Relaxed structures: Im-3m Mo(111) on F-43m ZnS(111)A

3 cells of Mo(111) on 4 of ZnS(111)A, with [11-2] along [10-1]; the film is strained by −1.5% and −1.5% in the plane and +1.3% along its normal. The learned potential PET-MAD placed the film on the substrate, for up to three pairs of terminations. DFT then relaxed up to 6 Å on each side of the interface, with the rest of the substrate held and the rest of the film rigid, and the same atoms of each slab alone.

The interface (Mo39S32Zn32), relaxed in r2SCAN+rVV10:
103
Lattice="7.595 0 0 -3.7975 6.5775 0 0 0 50.4" pbc="T T F"
Zn -0.002 6.574 7.678
S 3.798 4.388 8.411
S 1.969 1.057 8.496
S 5.622 1.058 8.488
S 0.003 4.468 8.509
Zn -0.002 2.191 9.079
Zn 3.796 2.352 9.392
Zn -2.036 5.405 9.396
Zn 2.04 5.409 9.394
S 0 2.194 11.487
S 3.797 2.2 11.69
S -1.904 5.479 11.696
S 1.905 5.481 11.692
Zn 0.001 0.033 12.406
Zn 3.798 0.003 12.412
Zn -1.873 3.274 12.405
Zn 1.873 3.276 12.404
S 0 0 14.731
S 3.798 0 14.731
S -1.899 3.289 14.731
S 1.899 3.289 14.731
Zn 1.899 1.096 15.506
Zn 5.696 1.096 15.506
Zn 0 4.385 15.506
Zn 3.797 4.385 15.506
S 1.899 1.096 17.832
S 5.696 1.096 17.832
S 0 4.385 17.832
S 3.797 4.385 17.832
Zn 0 2.192 18.607
Zn 3.797 2.192 18.607
Zn -1.899 5.481 18.607
Zn 1.899 5.481 18.607
S 0 2.192 20.932
S 3.797 2.192 20.932
S -1.899 5.481 20.932
S 1.899 5.481 20.932
Zn 0 0 21.708
Zn 3.798 0 21.708
Zn -1.899 3.289 21.708
Zn 1.899 3.289 21.708
S 0 0 24.033
S 3.798 0 24.033
S -1.899 3.289 24.033
S 1.899 3.289 24.033
Zn 1.899 1.096 24.808
Zn 5.696 1.096 24.808
Zn 0 4.385 24.808
Zn 3.797 4.385 24.808
S 5.694 1.017 27.123
S 1.833 1.134 27.123
S 3.864 4.42 27.125
S -0.001 4.382 27.163
Zn 3.798 2.19 27.682
Zn -0.082 2.202 27.962
Zn 1.927 5.402 27.962
Zn -1.847 5.544 27.961
S 3.79 2.181 29.981
S -0.422 2.19 30.293
S 2.095 5.109 30.293
S -1.69 5.832 30.298
Zn 4.892 0.284 31.161
Zn 1.596 2.188 31.161
Zn 4.889 4.085 31.158
Mo -0.005 4.376 31.958
Mo 3.791 6.57 31.956
Mo 3.792 2.186 32.363
Mo -1.249 2.183 32.897
Mo 2.514 4.396 32.897
Mo -1.286 6.545 32.894
Mo 1.236 2.182 33.852
Mo -2.528 4.393 33.85
Mo 1.27 6.547 33.852
Mo -0.006 4.377 34.69
Mo 3.792 6.569 34.69
Mo 3.79 2.181 34.84
Mo 6.332 2.183 35.661
Mo 2.52 4.383 35.661
Mo -1.278 6.558 35.664
Mo 1.244 2.183 36.573
Mo -2.531 4.388 36.572
Mo 1.267 6.554 36.573
Mo 3.79 2.182 37.499
Mo -0.008 4.375 37.499
Mo 3.79 6.567 37.499
Mo 6.322 2.181 38.461
Mo 2.525 4.374 38.461
Mo -1.273 6.566 38.461
Mo 1.26 2.182 39.36
Mo 5.057 4.374 39.36
Mo 1.26 6.567 39.36
Mo 3.792 2.18 40.273
Mo -0.005 4.372 40.273
Mo 3.792 6.565 40.273
Mo 6.324 2.181 41.271
Mo 2.526 4.374 41.271
Mo -1.271 6.566 41.271
Mo 1.26 2.182 42.036
Mo 5.058 4.374 42.036
Mo 1.26 6.567 42.036
Mo 3.793 2.18 42.76
Mo -0.005 4.372 42.76
Mo 3.793 6.565 42.76

The strained slab of Im-3m Mo(111) alone (Mo39), relaxed in r2SCAN+rVV10:
39
Lattice="7.595 0 0 -3.7975 6.5775 0 0 0 24" pbc="T T F"
Mo 3.786 2.178 6.726
Mo -0.012 4.371 6.726
Mo 3.786 6.563 6.726
Mo 6.32 2.183 7.473
Mo 2.522 4.375 7.473
Mo -1.275 6.568 7.473
Mo 1.256 2.181 8.221
Mo 5.053 4.374 8.221
Mo 1.256 6.566 8.221
Mo 3.79 2.185 9.221
Mo -0.008 4.378 9.221
Mo 3.79 6.57 9.221
Mo 6.32 2.183 10.12
Mo 2.523 4.376 10.12
Mo -1.275 6.568 10.12
Mo 1.259 2.186 11.071
Mo 5.056 4.379 11.071
Mo 1.259 6.571 11.071
Mo 3.789 2.185 11.992
Mo -0.008 4.377 11.992
Mo 3.789 6.57 11.992
Mo 6.322 2.184 12.953
Mo 2.524 4.376 12.953
Mo -1.273 6.569 12.953
Mo 1.259 2.184 13.853
Mo 5.057 4.377 13.853
Mo 1.259 6.569 13.853
Mo 3.792 2.183 14.765
Mo -0.006 4.375 14.765
Mo 3.792 6.568 14.765
Mo 6.323 2.184 15.764
Mo 2.526 4.376 15.764
Mo -1.272 6.569 15.764
Mo 1.26 2.185 16.529
Mo 5.057 4.377 16.529
Mo 1.26 6.569 16.529
Mo 3.792 2.183 17.252
Mo -0.005 4.375 17.252
Mo 3.792 6.568 17.252

The interface (Mo39S32Zn32), relaxed in r2SCAN+rVV10:
103
Lattice="7.595 0 0 -3.7975 6.5775 0 0 0 50.4" pbc="T T F"
S 1.9 1.062 7.636
S -0.032 4.409 7.638
S 3.834 4.409 7.637
Zn -1.897 5.488 8.511
Zn 0.385 2.419 8.57
Zn 3.415 2.419 8.568
Zn 1.9 5.043 8.568
S -0.017 2.185 10.834
S 3.81 2.186 10.832
S 1.898 5.5 10.833
S -1.898 5.483 10.856
Zn -1.901 3.311 11.612
Zn 1.896 3.291 11.624
Zn -3.78 6.568 11.613
Zn -0.018 6.57 11.612
S 0 0 13.941
S 3.798 0 13.941
S -1.899 3.289 13.941
S 1.899 3.289 13.941
Zn 1.899 1.096 14.716
Zn 5.696 1.096 14.716
Zn 0 4.385 14.716
Zn 3.797 4.385 14.716
S 1.899 1.096 17.042
S 5.696 1.096 17.042
S 0 4.385 17.042
S 3.797 4.385 17.042
Zn 0 2.192 17.817
Zn 3.797 2.192 17.817
Zn -1.899 5.481 17.817
Zn 1.899 5.481 17.817
S 0 2.192 20.142
S 3.797 2.192 20.142
S -1.899 5.481 20.142
S 1.899 5.481 20.142
Zn 0 0 20.918
Zn 3.798 0 20.918
Zn -1.899 3.289 20.918
Zn 1.899 3.289 20.918
S 0 0 23.243
S 3.798 0 23.243
S -1.899 3.289 23.243
S 1.899 3.289 23.243
Zn 1.899 1.096 24.018
Zn 5.696 1.096 24.018
Zn 0 4.385 24.018
Zn 3.797 4.385 24.018
S 5.627 1.093 26.293
S 3.888 4.383 26.333
S 1.847 1.073 26.366
S 0.037 4.355 26.375
Zn -0.1 2.132 27.115
Zn 3.75 2.186 27.066
Zn 1.994 5.491 27.056
Zn -1.824 5.479 27.219
S 2.019 5.652 29.3
S 3.594 2.34 29.411
S -0.242 1.991 29.47
Zn 1.543 3.45 29.475
S -1.741 5.584 29.596
Zn 5.559 3.361 30.231
Zn 3.854 5.716 30.9
Zn 4.128 0.984 31.205
S 0.719 4.059 31.629
Mo -1.101 5.493 32.043
Mo 6.744 1.407 32.052
Mo 2.89 3.348 32.199
Mo 1.672 5.803 32.93
Mo 1.587 1.184 32.962
Mo 5.365 3.384 32.995
Mo 4.119 5.619 33.826
Mo 4.117 1.219 33.881
Mo 0.315 3.43 33.889
Mo 6.673 1.265 34.799
Mo 2.867 3.442 34.777
Mo -0.933 5.615 34.791
Mo 1.592 1.242 35.688
Mo 5.4 3.439 35.736
Mo 1.599 5.616 35.675
Mo 4.128 1.241 36.619
Mo 0.345 3.438 36.642
Mo 4.127 5.63 36.612
Mo 6.66 1.24 37.538
Mo 2.863 3.433 37.538
Mo -0.935 5.625 37.538
Mo 1.598 1.239 38.499
Mo 5.396 3.431 38.499
Mo 1.598 5.624 38.499
Mo 4.13 1.24 39.399
Mo 0.333 3.432 39.399
Mo 4.13 5.625 39.399
Mo 6.663 1.238 40.311
Mo 2.865 3.43 40.311
Mo -0.932 5.623 40.311
Mo 1.6 1.239 41.31
Mo 5.397 3.431 41.31
Mo 1.6 5.624 41.31
Mo 4.131 1.24 42.075
Mo 0.334 3.432 42.075
Mo 4.131 5.625 42.075
Mo 6.663 1.238 42.798
Mo 2.866 3.43 42.798
Mo -0.931 5.623 42.798
